Relaxed surfaces of ZrAl3 (Pm-3m)

Miller indices refer to the conventional cell with roughly a = 4.1 Å. A slab's termination, or an adsorbate's site, needn't be the most stable one. Unless it was free, the lattice is the bulk crystal's, which may come from another functional.

A (100) slab with Al6 beyond the crystal's formula (Al12Zr2), relaxed in r2SCAN:
14
Lattice="4.0829 0 0 0 4.0829 0 0 0 27.2486" pbc="T T F"
Al 2.041 2.041 7.4
Al 0 0 7.467
Al 2.041 0 9.436
Al 0 2.041 9.436
Al 2.041 2.041 11.509
Zr 0 0 11.61
Al 2.041 0 13.624
Al 0 2.041 13.624
Zr 0 0 15.639
Al 2.041 2.041 15.74
Al 2.041 0 17.812
Al 0 2.041 17.812
Al 0 0 19.782
Al 2.041 2.041 19.848

A (100) slab with Al8 beyond the crystal's formula (Al20Zr4), relaxed in r2SCAN:
24
Lattice="4.0829 0 0 0 8.1657 0 0 0 31.3315" pbc="T T F"
Al 2.041 2.109 9.525
Al 0 0.299 9.704
Al 2.041 4.184 11.386
Al 0 6.325 11.39
Al 2.041 0.181 11.573
Al 0 2.221 11.571
Al 2.041 6.295 13.502
Al 2.041 2.217 13.574
Zr 0 4.276 13.576
Zr 0 0.141 13.713
Al 2.041 4.248 15.625
Al 2.041 0.165 15.706
Al 0 2.208 15.665
Al 0 6.291 15.666
Zr 0 4.224 17.618
Zr 0 0.193 17.755
Al 2.041 2.212 17.829
Al 2.041 6.3 17.758
Al 2.041 4.264 19.758
Al 0 6.304 19.76
Al 2.041 0.101 19.946
Al 0 2.242 19.941
Al 0 4.382 21.627
Al 2.041 6.191 21.807

A (100) slab with Al2 beyond the crystal's formula (Al11Zr3), relaxed in r2SCAN:
14
Lattice="4.0829 0 0 0 4.0829 0 0 0 27.2486" pbc="T T F"
Al 2.041 0 7.413
Al 0 2.041 7.413
Zr 0 0 9.55
Al 2.041 2.041 9.467
Al 2.041 0 11.57
Al 0 2.041 11.57
Zr 0 0 13.624
Al 2.041 2.041 13.624
Al 2.041 0 15.679
Al 0 2.041 15.679
Zr 0 0 17.699
Al 2.041 2.041 17.782
Al 2.041 0 19.836
Al 0 2.041 19.836

A (100) slab with AlZr beyond the crystal's formula (Al10Zr4), relaxed in r2SCAN:
14
Lattice="4.0829 0 0 0 4.0829 0 0 0 27.2486" pbc="T T F"
Al 2.041 2.041 7.395
Zr 0 0 7.585
Al 2.041 0 9.492
Al 0 2.041 9.492
Zr 0 0 11.573
Al 2.041 2.041 11.573
Al 2.041 0 13.624
Al 0 2.041 13.624
Zr 0 0 15.676
Al 2.041 2.041 15.675
Al 2.041 0 17.757
Al 0 2.041 17.757
Zr 0 0 19.664
Al 2.041 2.041 19.853
